Relaxed point defects in BeZnGe2As4 (I-42m)

Each is one defect in a periodic cell, named by the atoms that it adds and removes. Nearby atoms may have rearranged, and its site needn't be the most stable one. Unless it was free, the lattice is the bulk crystal's, which may come from another functional.

Ag in place of one Zn atom (AgAs48Be12Ge24Zn11, atomic moments summing to 0.6 μB), relaxed in r2SCAN:
96
Lattice="-8.306 -8.306 -5.4933 8.306 -8.306 -5.4933 5.5373 -5.5373 10.9866" pbc="T T T"
As 1.299 -15.309 -9.709
Ge -0.013 -13.819 -8.265
As -1.482 -15.061 -6.791
As 1.447 -12.521 -6.78
Be -2.785 -13.817 -5.463
Be 2.77 -13.821 -5.512
Zn -0.007 -11.083 -5.491
Zn 5.544 -11.069 -5.488
Be 2.767 -8.335 -5.473
As 4.06 -18.069 -4.227
As 1.476 -15.058 -4.173
As -1.462 -12.521 -4.203
As 4.074 -12.522 -4.211
As -4.066 -9.624 -4.24
As 1.451 -9.636 -4.213
As 7.003 -9.616 -4.208
As -1.46 -7.002 -4.214
As 4.072 -6.998 -4.226
Ge 5.538 -13.852 -2.754
Ge 8.333 -11.102 -2.764
Ge -5.545 -8.336 -2.758
Ge 2.74 -16.613 -2.747
Ge -0.004 -13.814 -2.706
Ge -2.776 -11.071 -2.736
Ge 2.769 -11.064 -2.723
Ge -0.005 -8.32 -2.743
Ge 5.557 -8.289 -2.736
Ge -2.785 -5.551 -2.74
Ge 2.765 -5.547 -2.739
As 4.222 -15.293 -1.272
As 6.85 -12.389 -1.284
As -1.317 -9.766 -1.26
As 4.245 -9.755 -1.263
As 9.792 -9.822 -1.308
As -4.246 -6.864 -1.272
As 1.307 -6.865 -1.273
As -1.322 -4.237 -1.269
As 4.216 -4.219 -1.273
As 1.317 -12.359 -1.226
Be 5.539 -16.601 -0.011
Zn 2.769 -13.848 0.007
Zn 8.305 -13.837 -0.001
Be -0.005 -11.058 0.026
Be 5.537 -11.091 -0.004
Zn -2.782 -8.311 0.003
Zn 2.775 -8.307 0.003
Ag 8.304 -8.303 0.008
Be -0.004 -5.555 -0.012
Zn 2.758 -2.767 0.005
As 4.216 -17.896 1.242
As 1.319 -4.262 1.248
As 1.306 -15.299 1.276
As 6.847 -15.293 1.263
As -1.315 -12.386 1.278
As 4.23 -12.388 1.291
As 9.754 -12.387 1.284
As 1.313 -9.752 1.285
As 6.817 -9.817 1.336
As -1.312 -6.857 1.267
As 4.24 -6.867 1.278
Ge 2.765 -16.614 2.744
Ge 8.297 -16.608 2.743
Ge -2.781 -11.069 2.744
Ge 2.775 -5.556 2.743
Ge 5.544 -13.856 2.76
Ge -0.005 -13.845 2.757
Ge 11.07 -13.848 2.752
Ge 2.764 -11.07 2.761
Ge 8.281 -11.107 2.778
Ge -0.001 -8.302 2.759
Ge 5.532 -8.332 2.776
As 4.077 -15.163 4.222
As 9.612 -15.163 4.225
As 1.454 -12.536 4.229
As 12.525 -12.531 4.221
As -1.463 -9.619 4.225
As 9.603 -9.626 4.225
As 1.454 -6.992 4.23
As 7.001 -7.006 4.233
As 4.089 -4.106 4.223
As 6.992 -12.569 4.262
As 4.058 -9.621 4.259
Be 2.776 -13.846 5.489
Be 13.835 -13.84 5.492
Zn -0.01 -11.083 5.5
Zn 5.531 -11.085 5.5
Zn 11.068 -11.078 5.495
Be 2.751 -8.304 5.512
Be 8.307 -8.315 5.502
Zn 5.544 -5.552 5.5
Be 2.775 -2.801 5.494
As 1.444 -9.622 6.772
As 6.993 -9.628 6.766
As 4.077 -7.001 6.772
Ge 5.534 -8.318 8.243
As 6.834 -6.849 9.718

Cu in place of one Ge atom (As24Be6CuGe11Zn6, charge -3), relaxed in r2SCAN:
48
Lattice="2.7687 -8.306 -5.4933 2.7687 8.306 -5.4933 8.306 -2.7687 5.4933" pbc="T T T"
Ge 5.529 -2.781 -8.232
Cu 5.532 2.745 -8.244
As 6.984 -1.436 -6.773
As 4.101 1.511 -6.805
As 4.068 -4.081 -6.727
Be 8.283 -2.759 -5.502
Zn 5.471 0.023 -5.525
Zn 5.501 -5.588 -5.435
As 7.011 1.452 -4.252
As 4.009 -6.981 -4.183
As 6.979 -4.074 -4.204
As 12.532 -4.068 -4.208
As 4.093 -1.479 -4.199
As 9.627 -1.447 -4.235
As 4.071 4.082 -4.246
Ge 5.489 -8.275 -2.826
Ge 8.328 0.014 -2.757
Ge 5.546 2.764 -2.778
Ge 8.278 -5.542 -2.733
Ge 5.494 -2.828 -2.665
Ge 11.092 -2.721 -2.699
Ge 2.784 -0.018 -2.736
As 6.812 -6.868 -1.286
As 4.181 -4.315 -1.312
As 9.754 -4.219 -1.292
As 1.325 -1.339 -1.268
As 6.865 -1.3 -1.285
As 4.233 1.337 -1.269
As 9.786 1.341 -1.289
As 6.841 4.232 -1.274
As 9.753 -9.767 -1.226
Zn 8.32 -8.226 0.02
Be 5.535 -5.493 -0.027
Be 11.014 -5.537 0.015
Zn 2.846 -2.801 -0.036
Zn 8.305 -2.768 0.002
Be 0.056 -0.009 -0.004
Be 5.544 -0.005 -0.013
Be 11.068 -0.04 -0.036
Zn 8.315 2.772 0
As 9.826 -6.894 1.309
As 6.85 -4.231 1.289
As 4.237 -1.316 1.286
As 9.768 -1.308 1.294
As 6.846 1.311 1.289
Ge 8.377 -5.56 2.668
Ge 5.558 -2.759 2.747
Ge 8.297 -0.012 2.775

Cu in place of one Ge atom (As24Be6CuGe11Zn6, charge -1), relaxed in r2SCAN:
48
Lattice="2.7687 -8.306 -5.4933 2.7687 8.306 -5.4933 8.306 -2.7687 5.4933" pbc="T T T"
Ge 5.53 -2.776 -8.267
Cu 5.525 2.745 -8.265
As 4.092 1.525 -6.867
As 4.083 -4.078 -6.771
As 6.96 -1.433 -6.79
Zn 5.511 -5.571 -5.477
Be 8.272 -2.762 -5.499
Zn 5.464 0.03 -5.517
Zn 11.058 0.024 -5.479
Be 8.284 2.808 -5.464
As 4 -6.964 -4.263
As 6.975 -4.082 -4.23
As 12.521 -4.078 -4.232
As 4.08 -1.467 -4.221
As 9.6 -1.461 -4.236
As 6.992 1.445 -4.247
As 4.075 4.057 -4.248
Ge 5.459 -8.264 -2.802
Ge 8.307 -0.005 -2.751
Ge 5.529 2.751 -2.765
Ge 8.275 -5.543 -2.744
Ge 5.512 -2.809 -2.7
Ge 11.082 -2.751 -2.716
Ge 2.768 -0.027 -2.737
Ge 8.298 5.524 -2.741
As 4.186 -4.312 -1.379
As 9.737 -9.775 -1.269
As 6.792 -6.846 -1.284
As 9.741 -4.229 -1.292
As 1.333 -1.357 -1.264
As 6.851 -1.315 -1.279
As 4.228 1.309 -1.274
As 9.782 1.302 -1.285
As 6.829 4.214 -1.273
Be 11.047 -5.549 0.005
Zn 2.836 -2.828 -0.01
Zn 8.304 -2.779 0.005
Be 11.069 -0.072 0.008
Be 0.012 -0.018 -0.015
Be 5.526 -0.018 0.006
Zn 8.304 2.755 0.005
As 9.81 -6.907 1.232
As 6.86 -4.24 1.28
As 4.212 -1.326 1.275
As 9.752 -1.327 1.294
As 6.831 1.303 1.278
Ge 8.372 -5.597 2.71
Ge 8.289 -0.006 2.758

Cu in place of one Ge atom (As24Be6CuGe11Zn6, charge +1), relaxed in r2SCAN:
48
Lattice="2.7687 -8.306 -5.4933 2.7687 8.306 -5.4933 8.306 -2.7687 5.4933" pbc="T T T"
Be 5.542 -0.004 -10.933
Ge 5.529 -2.801 -8.251
Ge 8.289 -0.037 -8.24
Cu 5.533 2.737 -8.246
As 4.054 1.479 -6.944
As 4.077 -4.106 -6.753
As 6.967 -1.478 -6.768
Zn 5.499 0.047 -5.561
Be 8.282 -2.794 -5.483
Zn 5.493 -5.57 -5.421
Be 2.766 -2.792 -5.44
Zn 11.094 0.009 -5.427
As 4.084 -1.421 -4.254
As 6.962 1.478 -4.267
As 4.071 4.051 -4.264
As 6.99 -4.1 -4.211
As 12.52 -4.118 -4.223
As 9.602 -1.478 -4.239
As 4.058 -7.029 -4.142
Ge 2.77 0.014 -2.762
Ge 8.305 0.016 -2.791
Ge 5.508 2.765 -2.758
Ge 8.286 -5.573 -2.732
Ge 11.041 -2.827 -2.729
Ge 5.567 -2.734 -2.742
Ge 8.29 5.524 -2.729
As 4.211 -4.24 -1.472
As 9.762 -9.774 -1.266
As 6.819 -6.869 -1.263
As 9.72 -4.273 -1.251
As 1.329 -1.323 -1.294
As 6.87 -1.275 -1.292
As 4.205 1.316 -1.26
As 9.758 1.318 -1.323
As 6.831 4.206 -1.275
Be 5.514 -5.513 -0.012
Zn 2.793 -2.817 -0.038
Zn 8.298 -2.762 -0.004
Be 5.517 -0.009 0.011
Be 11.068 -0.034 -0.046
Zn 8.294 2.743 0.002
As 6.822 -4.201 1.239
As 4.226 -1.353 1.249
As 9.782 -6.867 1.336
As 9.758 -1.311 1.252
As 6.834 1.293 1.274
Ge 8.299 -5.518 2.716
Ge 8.295 -0.009 2.751

Cu in place of one Ge atom (As24Be6CuGe11Zn6, charge -2, atomic moments summing to 0.7 μB), relaxed in r2SCAN:
48
Lattice="2.7687 -8.306 -5.4933 2.7687 8.306 -5.4933 8.306 -2.7687 5.4933" pbc="T T T"
Ge 5.538 -2.772 -8.247
Cu 5.537 2.748 -8.244
As 6.978 -1.431 -6.773
As 4.1 1.52 -6.825
As 4.084 -4.076 -6.748
Zn 5.513 -5.58 -5.458
Be 8.283 -2.758 -5.498
Zn 5.474 0.03 -5.515
As 4.007 -6.969 -4.226
As 6.979 -4.075 -4.213
As 12.526 -4.072 -4.214
As 4.091 -1.467 -4.206
As 9.617 -1.452 -4.227
As 7.006 1.453 -4.241
As 4.079 4.077 -4.244
Ge 5.476 -8.264 -2.805
Ge 5.542 2.765 -2.768
Ge 8.283 -5.537 -2.735
Ge 5.512 -2.808 -2.681
Ge 11.093 -2.732 -2.701
Ge 2.779 -0.019 -2.733
Ge 8.324 0.01 -2.749
As 6.809 -6.851 -1.278
As 4.194 -4.3 -1.34
As 9.752 -4.22 -1.283
As 1.331 -1.34 -1.258
As 6.864 -1.301 -1.276
As 4.237 1.324 -1.27
As 9.788 1.326 -1.279
As 6.841 4.23 -1.271
As 9.747 -9.765 -1.242
Zn 8.306 -8.251 0.024
Be 5.529 -5.493 0.001
Be 11.04 -5.539 0.008
Zn 2.846 -2.807 -0.025
Zn 8.307 -2.77 0.008
Be 0.031 -0.011 -0.007
Be 5.54 -0.007 -0.001
Be 11.072 -0.05 -0.01
Zn 8.31 2.767 0.003
As 9.825 -6.895 1.273
As 6.86 -4.235 1.288
As 4.225 -1.314 1.285
As 9.764 -1.314 1.299
As 6.844 1.31 1.29
Ge 8.379 -5.574 2.701
Ge 5.55 -2.763 2.752
Ge 8.298 -0.007 2.771

Cu in place of one Ge atom (As24Be6CuGe11Zn6, atomic moments summing to 0.6 μB), relaxed in r2SCAN:
48
Lattice="2.7687 -8.306 -5.4933 2.7687 8.306 -5.4933 8.306 -2.7687 5.4933" pbc="T T T"
Be 5.545 -0.01 -10.971
Ge 5.531 -2.791 -8.261
Ge 8.263 -0.003 -8.269
Cu 5.535 2.745 -8.252
As 4.073 1.496 -6.91
As 4.08 -4.093 -6.764
As 6.964 -1.457 -6.782
Be 8.275 -2.781 -5.494
Zn 5.484 0.033 -5.536
Zn 11.063 0.022 -5.453
Zn 5.5 -5.575 -5.449
As 6.975 1.462 -4.254
As 4.074 4.053 -4.259
As 4.029 -7.003 -4.197
As 6.977 -4.091 -4.22
As 12.522 -4.098 -4.228
As 9.596 -1.471 -4.239
As 4.078 -1.444 -4.236
Ge 8.309 0.007 -2.77
Ge 5.516 2.759 -2.76
Ge 8.281 -5.555 -2.74
Ge 5.543 -2.762 -2.719
Ge 11.058 -2.792 -2.729
Ge 2.767 -0.007 -2.748
Ge 8.297 5.527 -2.733
As 4.21 -4.273 -1.423
As 9.745 -9.769 -1.261
As 6.802 -6.852 -1.278
As 9.73 -4.25 -1.271
As 1.33 -1.34 -1.277
As 6.867 -1.291 -1.282
As 4.216 1.309 -1.266
As 9.772 1.312 -1.303
As 6.832 4.21 -1.277
Be 11.057 -5.558 0.028
Be 5.514 -5.502 0.01
Zn 2.814 -2.823 -0.027
Zn 8.302 -2.772 0.006
Be 11.071 -0.053 -0.023
Be 5.524 -0.013 0.01
Zn 8.3 2.751 0.004
As 9.788 -6.886 1.284
As 6.84 -4.221 1.263
As 4.221 -1.344 1.258
As 9.757 -1.318 1.273
As 6.835 1.299 1.276
Ge 8.336 -5.556 2.715
Ge 8.291 -0.011 2.755

Sn in place of one As atom (As47Be12Ge24SnZn12, charge -1), relaxed in r2SCAN:
96
Lattice="-8.306 -8.306 -5.4933 8.306 -8.306 -5.4933 5.5373 -5.5373 10.9866" pbc="T T T"
Sn 1.292 -15.312 -9.87
Ge -0.036 -13.818 -8.214
As -4.088 -12.521 -6.763
As 1.48 -18.087 -6.739
As 1.441 -12.513 -6.742
Be 2.751 -13.853 -5.5
Zn -5.525 -11.055 -5.475
Zn 0.002 -11.053 -5.478
Zn 5.512 -11.104 -5.492
Be -2.772 -8.307 -5.483
Be 2.773 -8.304 -5.491
As 4.091 -18.077 -4.217
As 1.457 -15.171 -4.224
As -1.441 -12.546 -4.219
As 4.049 -12.546 -4.224
As 6.959 -9.656 -4.221
As -4.038 -9.641 -4.187
As 1.454 -9.599 -4.208
As -1.462 -6.993 -4.214
As 4.088 -6.994 -4.221
Ge 5.529 -13.835 -2.76
Ge 2.773 -16.62 -2.749
Ge 0.014 -13.857 -2.749
Ge -2.743 -11.095 -2.744
Ge 2.769 -11.067 -2.743
Ge 8.319 -11.065 -2.736
Ge -5.512 -8.332 -2.732
Ge 0.001 -8.292 -2.734
Ge 5.548 -8.296 -2.739
Ge -2.776 -5.543 -2.73
Ge 2.774 -5.536 -2.749
As 4.23 -15.305 -1.278
As -4.222 -12.386 -1.266
As 1.313 -12.385 -1.27
As 6.848 -12.387 -1.286
As -1.301 -9.766 -1.265
As 4.229 -9.756 -1.27
As 1.312 -6.832 -1.262
As -1.305 -4.219 -1.285
As -4.213 -6.858 -1.245
As 6.82 -6.835 -1.237
Zn 2.786 -19.369 0.018
Be 0.005 -16.613 -0.005
Be 5.523 -16.619 0.009
Zn 8.282 -13.852 -0.002
Zn -2.749 -13.826 0.006
Zn 2.77 -13.849 0
Be 0.01 -11.07 0.006
Be 5.55 -11.071 -0.015
Be 11.075 -11.091 0.018
Zn -2.75 -8.3 0.015
Zn 2.772 -8.3 0.002
Zn 8.304 -8.312 -0.014
Be 0.006 -5.51 -0.002
Be 5.516 -5.532 0.018
As 4.251 -12.39 1.246
As 4.194 -17.885 1.31
As 1.284 -15.276 1.281
As 6.845 -15.317 1.272
As -1.306 -12.368 1.284
As 9.738 -12.39 1.254
As 1.319 -9.755 1.271
As 6.845 -9.757 1.269
As -1.3 -6.822 1.259
As 4.215 -6.838 1.288
As 1.321 -4.212 1.276
Ge 2.741 -16.582 2.746
Ge 5.542 -13.854 2.737
Ge 11.043 -13.842 2.723
Ge 2.79 -11.085 2.723
Ge 8.298 -11.074 2.741
Ge -0.008 -8.285 2.737
Ge 5.535 -8.304 2.75
Ge 8.299 -16.626 2.755
Ge -0.014 -13.825 2.769
Ge -2.766 -11.077 2.767
Ge 2.759 -5.536 2.762
As 9.612 -15.159 4.221
As 4.074 -15.143 4.223
As 12.492 -12.554 4.201
As 1.484 -12.51 4.213
As 6.993 -12.544 4.213
As -1.445 -9.59 4.215
As 4.081 -9.621 4.22
As 9.623 -9.623 4.221
As 1.451 -6.995 4.233
As 6.996 -6.995 4.222
Zn 0.097 -10.975 5.437
Zn 5.532 -11.093 5.484
Be 2.798 -8.28 5.491
As 7.004 -9.642 6.734
As 1.504 -9.575 6.776
As 4.1 -6.974 6.753
Ge 5.549 -8.328 8.204
As 6.827 -6.884 9.694
Be 5.414 -5.657 10.865

Sn in place of one As atom (As47Be12Ge24SnZn12, charge +1, atomic moments summing to 1.2 μB), relaxed in r2SCAN:
96
Lattice="-8.306 -8.306 -5.4933 8.306 -8.306 -5.4933 5.5373 -5.5373 10.9866" pbc="T T T"
Sn 1.271 -15.326 -9.786
Ge -0.07 -13.754 -8.198
As -4.087 -12.521 -6.762
As 1.474 -18.081 -6.743
As 1.449 -12.498 -6.729
Zn 0.013 -16.602 -5.494
Be 2.769 -13.84 -5.494
Zn -5.529 -11.068 -5.481
Zn 5.544 -11.071 -5.497
Zn -0.003 -11.039 -5.465
Be -2.759 -8.315 -5.475
As 4.08 -18.063 -4.225
As 1.468 -15.154 -4.221
As -1.441 -12.543 -4.224
As 4.082 -12.522 -4.218
As -4.029 -9.66 -4.206
As 1.463 -9.595 -4.21
As 7.005 -9.598 -4.188
As -1.452 -6.995 -4.219
As 4.081 -6.988 -4.226
Ge 0.01 -13.85 -2.75
Ge 5.535 -13.844 -2.752
Ge 2.774 -16.613 -2.75
Ge -2.735 -11.11 -2.732
Ge 2.767 -11.065 -2.743
Ge 8.327 -11.081 -2.736
Ge -5.443 -8.38 -2.713
Ge 0.007 -8.298 -2.734
Ge 5.528 -8.278 -2.73
Ge -2.754 -5.552 -2.737
Ge 2.774 -5.534 -2.744
As 1.314 -17.923 -1.279
As 4.225 -15.297 -1.277
As 1.314 -12.386 -1.273
As 6.846 -12.382 -1.277
As -1.303 -9.761 -1.266
As 4.23 -9.761 -1.271
As 1.315 -6.838 -1.264
As -1.306 -4.217 -1.273
As -4.205 -6.846 -1.248
As 6.831 -6.831 -1.236
Zn 2.769 -19.36 0.018
Be 5.519 -16.599 0.019
Zn 8.289 -13.851 -0.008
Zn 2.773 -13.839 -0.002
Be 0.008 -11.075 -0.001
Be 5.544 -11.069 -0.004
Zn -2.744 -8.311 0.018
Zn 2.771 -8.304 -0.001
Be 0.007 -5.523 -0.004
Be 5.517 -5.527 0.02
As 4.179 -17.866 1.293
As 1.293 -15.285 1.257
As 6.846 -15.298 1.274
As -1.319 -12.382 1.254
As 4.241 -12.389 1.26
As 9.744 -12.388 1.26
As 1.311 -9.764 1.273
As 6.849 -9.757 1.263
As -1.302 -6.831 1.269
As 4.215 -6.849 1.277
As 1.316 -4.22 1.271
Ge 11.041 -13.858 2.721
Ge -0.016 -13.841 2.724
Ge -2.768 -11.079 2.724
Ge 2.783 -11.076 2.731
Ge 8.303 -11.071 2.74
Ge 0.005 -8.297 2.742
Ge 5.54 -8.301 2.743
Ge 2.766 -5.54 2.749
Ge 2.73 -16.574 2.755
Ge 8.288 -16.609 2.759
Ge 5.539 -13.842 2.75
As 9.618 -15.156 4.228
As 4.075 -15.144 4.223
As 1.474 -12.559 4.198
As 7 -12.533 4.214
As 12.49 -12.511 4.18
As -1.495 -9.595 4.208
As 4.08 -9.619 4.216
As 1.453 -6.991 4.228
As 6.998 -6.998 4.218
As 4.079 -4.086 4.227
Zn 0.116 -10.963 5.336
Be 8.31 -13.838 5.492
Zn 5.53 -11.09 5.476
Be 2.767 -8.311 5.478
Be 8.306 -8.309 5.484
Zn 5.533 -5.552 5.488
Be 2.778 -2.789 5.512
As 7.005 -9.645 6.733
As 1.464 -9.609 6.797
As 4.076 -7.003 6.763
Ge 5.539 -8.349 8.196
As 6.85 -6.888 9.667
Be 5.398 -5.679 10.767

Sn in place of one As atom (As47Be12Ge24SnZn12, atomic moments summing to 0.6 μB), relaxed in r2SCAN:
96
Lattice="-8.306 -8.306 -5.4933 8.306 -8.306 -5.4933 5.5373 -5.5373 10.9866" pbc="T T T"
Sn 1.277 -15.327 -9.803
Ge -0.052 -13.781 -8.182
As -4.087 -12.521 -6.76
As 1.438 -12.496 -6.716
Zn 0.011 -16.598 -5.491
Be 2.77 -13.832 -5.49
Zn -5.521 -11.06 -5.467
Zn 5.555 -11.061 -5.488
Zn -0.009 -11.042 -5.455
Be -2.769 -8.316 -5.469
Be 2.772 -8.301 -5.482
As 4.085 -18.066 -4.226
As 1.476 -15.154 -4.214
As -1.443 -12.544 -4.205
As 4.083 -12.516 -4.22
As -4.036 -9.65 -4.178
As 1.455 -9.593 -4.199
As 7.028 -9.586 -4.196
As -1.461 -6.993 -4.208
As 4.09 -6.987 -4.217
Ge 2.779 -16.616 -2.741
Ge 0.016 -13.854 -2.741
Ge 5.537 -13.834 -2.75
Ge -2.741 -11.1 -2.73
Ge 2.773 -11.06 -2.738
Ge 8.333 -11.068 -2.722
Ge -5.485 -8.356 -2.695
Ge 0.001 -8.292 -2.725
Ge 5.546 -8.277 -2.726
Ge -2.771 -5.553 -2.719
Ge 2.771 -5.535 -2.743
As 4.234 -15.299 -1.272
As 1.318 -12.382 -1.268
As 6.848 -12.381 -1.276
As -1.301 -9.765 -1.26
As 4.235 -9.754 -1.265
As 1.314 -6.833 -1.255
As -1.304 -4.219 -1.277
As 9.78 -9.782 -1.225
As -4.206 -6.854 -1.228
As 6.821 -6.825 -1.22
Zn 2.782 -19.363 0.022
Be 5.521 -16.611 0.02
Zn 8.284 -13.85 -0.001
Zn 2.773 -13.845 -0.002
Be 0.007 -11.075 0.002
Be 5.552 -11.064 -0.003
Be 11.078 -11.092 0.023
Zn -2.742 -8.301 0.02
Zn 2.775 -8.297 0.008
Be 0.007 -5.515 0.006
Be 5.514 -5.522 0.032
As 4.189 -17.876 1.316
As 1.292 -15.284 1.265
As 6.846 -15.308 1.278
As -1.32 -12.38 1.262
As 4.249 -12.393 1.25
As 9.735 -12.388 1.255
As 1.315 -9.763 1.272
As 6.854 -9.75 1.273
As -1.3 -6.827 1.27
As 4.215 -6.839 1.295
As 1.319 -4.212 1.281
Ge 11.031 -13.852 2.713
Ge -0.018 -13.837 2.73
Ge 5.54 -13.849 2.749
Ge -2.777 -11.078 2.732
Ge 2.791 -11.083 2.722
Ge 8.298 -11.075 2.748
Ge 0.002 -8.286 2.737
Ge 2.735 -16.575 2.753
Ge 8.286 -16.614 2.775
Ge 5.534 -8.306 2.753
Ge 2.76 -5.535 2.765
As 9.616 -15.151 4.231
As 4.074 -15.143 4.229
As 1.485 -12.554 4.196
As 6.995 -12.544 4.22
As 12.478 -12.533 4.171
As -1.481 -9.59 4.199
As 4.075 -9.628 4.222
As 9.623 -9.622 4.22
As 1.446 -6.997 4.235
As 6.996 -7 4.222
As 4.078 -4.082 4.232
Zn 0.102 -10.973 5.332
Zn 5.53 -11.096 5.485
Be 2.761 -8.317 5.49
Be 8.31 -8.311 5.485
Zn 5.533 -5.545 5.488
As 7.004 -9.646 6.732
As 1.453 -9.619 6.799
As 4.073 -7.002 6.751
Ge 5.538 -8.347 8.194
As 6.849 -6.904 9.661
Be 5.434 -5.642 10.755

Co in place of one Ge atom (As24Be6CoGe11Zn6, charge -1, atomic moments summing to 1.8 μB), loosely relaxed in r2SCAN:
48
Lattice="2.7687 -8.306 -5.4933 2.7687 8.306 -5.4933 8.306 -2.7687 5.4933" pbc="T T T"
Ge 5.546 -2.763 -8.251
As 4.129 1.553 -6.856
As 4.093 -4.07 -6.764
As 6.981 -1.43 -6.765
Zn 5.51 -5.566 -5.463
Be 8.293 -2.763 -5.495
Zn 5.495 0.039 -5.512
Be 2.772 2.727 -5.486
As 3.992 -6.95 -4.2
As 6.983 -4.077 -4.221
As 12.531 -4.076 -4.224
As 4.083 -1.451 -4.226
As 9.616 -1.457 -4.22
As 6.999 1.456 -4.221
As 4.081 4.074 -4.231
Ge 5.496 -8.272 -2.775
Co 2.765 -5.545 -2.777
Ge 8.295 -5.529 -2.738
Ge 5.515 -2.793 -2.715
Ge 11.102 -2.743 -2.715
Ge 2.771 -0.014 -2.74
Ge 8.314 -0.004 -2.74
Ge 5.532 2.765 -2.75
As 4.176 -4.313 -1.377
As 9.747 -9.763 -1.261
As 6.825 -6.838 -1.266
As 9.76 -4.217 -1.275
As 1.333 -1.339 -1.259
As 6.851 -1.315 -1.269
As 4.223 1.316 -1.262
As 9.781 1.311 -1.267
As 6.843 4.226 -1.268
Zn 8.31 -8.272 0.035
Be 5.526 -5.51 0.016
Be 11.06 -5.542 -0.002
Zn 2.823 -2.814 -0.017
Zn 8.307 -2.773 0.007
Be 0.014 -0.003 -0.007
Be 5.531 -0.01 -0.001
Zn 8.305 2.763 0.009
As 9.849 -6.905 1.291
As 6.86 -4.235 1.281
As 4.223 -1.323 1.272
As 9.758 -1.316 1.292
As 6.837 1.307 1.284
Ge 8.358 -5.578 2.728
Ge 5.542 -2.77 2.751
Ge 8.3 0.001 2.762

Co in place of one Ge atom (As24Be6CoGe11Zn6, charge +1), relaxed in r2SCAN:
48
Lattice="2.7687 -8.306 -5.4933 2.7687 8.306 -5.4933 8.306 -2.7687 5.4933" pbc="T T T"
Be 5.541 0.004 -10.963
Ge 5.539 -2.782 -8.238
Ge 8.324 -0.015 -8.221
As 4.18 1.591 -6.924
As 4.067 -4.101 -6.774
As 6.98 -1.452 -6.761
Zn 5.489 -5.563 -5.462
Be 8.293 -2.784 -5.488
Zn 5.517 0.04 -5.539
Be 8.264 2.75 -5.501
Be 2.779 2.763 -5.511
Zn 5.541 5.482 -5.518
Zn 11.108 -0.007 -5.447
As 4.052 -1.433 -4.266
As 6.974 -4.098 -4.233
As 12.538 -4.099 -4.227
As 9.608 -1.46 -4.228
As 6.965 1.456 -4.212
As 4.072 4.063 -4.22
As 4.006 -6.973 -4.093
Co 2.748 -5.549 -2.841
Ge 8.31 -5.538 -2.756
Ge 5.492 -2.788 -2.784
Ge 11.104 -2.758 -2.759
Ge 2.755 -0.001 -2.762
Ge 8.279 -0.024 -2.753
Ge 5.507 2.759 -2.733
Ge 11.044 2.766 -2.74
Ge 8.289 5.512 -2.74
As 4.104 -4.362 -1.454
As 9.766 -9.775 -1.29
As 6.859 -6.839 -1.255
As 9.76 -4.217 -1.276
As 1.321 -1.329 -1.28
As 6.82 -1.345 -1.278
As 4.19 1.297 -1.253
As 9.749 1.294 -1.283
As 6.835 4.212 -1.265
Be 11.06 -5.552 -0.017
Zn 8.297 -2.78 -0.001
Be 5.515 -0.023 -0.012
Zn 8.294 2.754 0.005
As 6.82 -4.231 1.239
As 4.226 -1.347 1.247
As 9.767 -1.321 1.244
As 6.828 1.294 1.26
As 9.842 -6.881 1.38
Ge 8.301 -0.009 2.722

Co in place of one Ge atom (As24Be6CoGe11Zn6, charge -3, atomic moments summing to 1.9 μB), relaxed in r2SCAN:
48
Lattice="2.7687 -8.306 -5.4933 2.7687 8.306 -5.4933 8.306 -2.7687 5.4933" pbc="T T T"
Ge 5.536 -2.776 -8.238
Co 5.462 2.712 -8.222
As 6.985 -1.443 -6.762
As 4.065 1.484 -6.775
As 4.064 -4.068 -6.739
Be 8.294 -2.756 -5.495
Zn 5.487 0.019 -5.514
Zn 5.501 -5.571 -5.442
As 3.998 -6.943 -4.175
As 6.978 -4.064 -4.208
As 12.534 -4.066 -4.217
As 4.111 -1.474 -4.196
As 9.64 -1.434 -4.24
As 7.014 1.455 -4.249
As 4.085 4.086 -4.237
Ge 5.481 -8.278 -2.818
Ge 8.322 0.01 -2.757
Ge 5.549 2.757 -2.762
Ge 8.275 -5.535 -2.746
Ge 5.493 -2.844 -2.669
Ge 11.074 -2.741 -2.715
Ge 2.788 -0.025 -2.75
As 6.813 -6.863 -1.286
As 4.157 -4.358 -1.343
As 9.75 -4.225 -1.285
As 1.334 -1.327 -1.26
As 6.86 -1.307 -1.284
As 4.223 1.329 -1.26
As 9.791 1.333 -1.3
As 6.851 4.239 -1.271
As 9.751 -9.761 -1.229
Zn 2.852 -2.813 -0.053
Zn 8.338 -8.215 0.024
Be 5.53 -5.499 -0.029
Be 11.035 -5.519 0.011
Zn 8.302 -2.767 0.006
Be 0.057 0.007 -0.002
Be 5.552 -0.006 -0.013
Be 11.061 -0.025 -0.015
Zn 8.318 2.763 -0.006
As 9.863 -6.89 1.306
As 6.848 -4.235 1.292
As 4.229 -1.313 1.274
As 9.772 -1.312 1.294
As 6.849 1.312 1.29
Ge 8.389 -5.554 2.676
Ge 5.556 -2.749 2.738
Ge 8.295 -0.012 2.762
